Relaxed structures: Im-3m Na(100) on Fm-3m TbAs(100)

1 cell of Na(100) on 1 of TbAs(100), with [010] along [011]; the film is strained by −1.6% and −1.6% in the plane and +2.7% along its normal. The learned potential PET-MAD placed the film on the substrate, for up to three pairs of terminations. DFT then relaxed up to 6 Å on each side of the interface, with the rest of the substrate held and the rest of the film rigid, and the same atoms of each slab alone.

The interface (As4Na6Tb4), relaxed in r2SCAN+rVV10:
14
Lattice="4.1182 0 0 0 4.1182 0 0 0 35.84" pbc="T T F"
As 4.117 0.005 6.752
Tb 2.056 2.065 6.893
Tb 0 0.003 9.685
As 2.056 2.062 9.715
As 4.111 0 12.595
Tb 2.052 2.059 12.582
Tb 4.107 4.115 15.387
As 2.048 2.057 15.559
Na 1.992 2.03 18.393
Na 4.036 4.085 20.608
Na 1.964 2.018 22.852
Na 4.017 4.077 25.12
Na 1.957 2.018 27.24
Na 4.021 4.08 29.45

The strained slab of Im-3m Na(100) alone (Na6), relaxed in r2SCAN+rVV10:
6
Lattice="4.1182 0 0 0 4.1182 0 0 0 24" pbc="T T F"
Na 1.954 2.02 6.547
Na 4.013 4.079 8.704
Na 1.953 2.02 10.886
Na 4.013 4.079 13.068
Na 1.953 2.02 15.188
Na 4.017 4.082 17.398
